Relaxed point defects in TeVKO6 (Ima2)

Each is one defect in a periodic cell, named by the atoms that it adds and removes. Nearby atoms may have rearranged, and its site needn't be the most stable one. Unless it was free, the lattice is the bulk crystal's, which may come from another functional.

One O vacancy (K8O47Te8V8), relaxed in r2SCAN+U:
71
Lattice="7.0598 0 -8.0055 7.0598 0 8.0055 -21.1795 -9.244 0" pbc="T T T"
O -11.195 -8.082 -6.625
O 4.006 -1.278 -6.624
O -6.493 -5.859 -5.366
O -2.971 -3.515 -5.426
O -0.409 -3.39 -5.271
O -12.459 -8.106 -4.257
O 5.334 -1.346 -4.297
O -8.76 -5.462 -4.101
Te -3.483 -4.673 -4
Te -6.994 -4.637 -4.008
K -8.768 -8.029 -3.101
K 1.705 -1.354 -2.99
O 4.026 -3.325 -2.763
O -6.596 -5.89 -2.654
O -3.009 -3.346 -2.726
O -10.786 -5.849 -2.557
O -3.952 -5.829 -2.566
O -0.349 -3.464 -2.521
V -12.105 -6.53 -1.668
V 5.345 -2.518 -1.69
V -5.285 -6.689 -1.616
V -1.777 -2.559 -1.637
O 6.535 -1.189 -1.498
O -11.478 -8.182 -1.385
O -6.674 -7.987 -1.379
O 3.939 -1.256 -1.391
O -0.528 -1.204 -1.41
O -12.189 -5.781 -0.252
O 5.365 -3.369 -0.332
O -5.31 -5.906 -0.22
O -1.825 -3.342 -0.246
O -8.947 -8.439 -0.128
O 1.689 -0.818 -0.066
Te -14.124 -9.182 0.003
Te -7.126 -9.209 -0.013
Te 3.479 -0.068 0.023
Te 10.503 -0.095 0.037
O -16.013 -8.433 0.066
O 8.828 -0.986 0.086
K -8.832 -5.885 0.963
K -1.803 -5.863 1.012
K -5.388 -3.455 0.982
K 1.821 -3.336 1
O 6.517 -1.311 1.218
O -11.068 -8.006 1.319
O -0.449 -1.267 1.308
O -6.767 -7.951 1.36
O 3.867 -1.363 1.352
O -13.686 -8.166 1.723
V -1.718 -2.121 2.312
V 5.311 -2.099 2.321
V -5.354 -7.255 2.398
V -12.361 -7.31 2.479
O -3.054 -3.491 2.5
O -0.439 -3.456 2.57
O -10.947 -5.964 2.707
O -3.985 -5.966 2.744
O -6.592 -5.855 2.675
O 5.292 -1.237 3.667
O -12.206 -8.059 3.9
O 1.833 -3.819 3.934
Te -3.441 -4.618 3.957
O -8.766 -5.498 4.102
Te -7.03 -4.665 4.083
O -5.245 -3.904 4.061
K -9.301 -8.117 4.699
K 1.755 -1.358 4.967
O -0.368 -3.356 5.293
O -6.486 -6.055 5.404
O 3.952 -1.229 6.599
O -11.143 -8.059 6.658
